Relaxed point defects in WCa3O6 (R3)

Each is one defect in a periodic cell, named by the atoms that it adds and removes. Nearby atoms may have rearranged, and its site needn't be the most stable one. Unless it was free, the lattice is the bulk crystal's, which may come from another functional.

One O vacancy (Ca24O47W8, net moment 2 μB), relaxed in r2SCAN+U:
79
Lattice="5.6572 9.7986 0 0 -19.5971 0 0 6.5324 -9.6184" pbc="T T T"
W 0.014 -13.049 -9.582
W 0.003 -3.258 -9.562
O 2.267 -6.607 -8.668
O 4.461 11.196 -8.655
O 1.818 -9.404 -8.649
O 4.612 -4.499 -8.599
O 5.127 -1.72 -8.601
O 1.801 0.367 -8.649
O 4.441 1.33 -8.638
O 2.271 3.156 -8.645
O 4.602 5.291 -8.601
O 1.616 6.26 -8.614
O 5.086 8.074 -8.604
O 1.574 -3.571 -8.525
Ca 5.578 3.241 -8.091
Ca 2.851 -1.634 -7.911
Ca 0.029 3.292 -7.925
Ca 2.827 8.178 -7.92
Ca 0.04 -9.71 -7.06
Ca 2.861 -4.931 -7.082
Ca 0.015 0.04 -7.085
Ca 2.845 4.898 -7.066
O 0.804 -7.658 -6.202
O 4.172 3.385 -6.166
O 0.668 1.921 -6.052
O 1.324 -11.235 -6.033
O 4.167 -6.384 -6.039
O 3.441 -3.035 -6.031
O 1.335 -1.449 -6.042
O 3.747 -0.402 -6.043
O 0.885 4.537 -6.043
O 3.461 6.808 -6.046
O 3.725 9.421 -6.031
Ca 0.002 -13.031 -5.524
Ca 2.874 1.654 -5.5
Ca 5.644 6.619 -5.51
Ca 2.885 -8.136 -5.425
W 2.838 -11.41 -4.792
W 0.032 -6.531 -4.833
W 2.845 -1.617 -4.786
W 0.04 3.289 -4.792
O 5.145 4.86 -3.964
O 1.802 -12.679 -3.836
O 2.28 -9.908 -3.789
O 4.686 -7.783 -3.81
O 1.693 -6.87 -3.777
O 5.095 -4.99 -3.833
O 1.802 -2.881 -3.832
O 4.455 -1.881 -3.825
O 2.262 -0.105 -3.812
O 4.628 1.933 -3.838
O 1.65 3.037 -3.83
O 4.462 7.907 -3.837
Ca 0.023 -9.777 -3.068
Ca 2.819 -4.941 -3.149
Ca 0.02 0.003 -3.09
Ca 2.87 4.928 -3.135
Ca 0.008 -13.063 -2.293
Ca 2.85 -8.146 -2.261
Ca 0.025 -3.26 -2.285
Ca 2.864 1.655 -2.29
O 1.331 -4.766 -1.25
O 3.497 3.553 -1.259
O 3.717 6.165 -1.264
O 1.329 -14.547 -1.242
O 0.621 -11.197 -1.174
O 4.165 -9.641 -1.205
O 0.945 -8.589 -1.151
O 3.494 -6.26 -1.247
O 3.735 -3.644 -1.211
O 0.633 -1.388 -1.204
O 4.164 0.171 -1.201
O 0.91 1.234 -1.214
Ca 0.024 -16.329 -0.69
Ca 2.835 -11.416 -0.685
Ca 0.023 -6.547 -0.695
Ca 2.837 -1.617 -0.68
W 2.832 -4.902 -0.005
W 2.849 4.923 -0.002
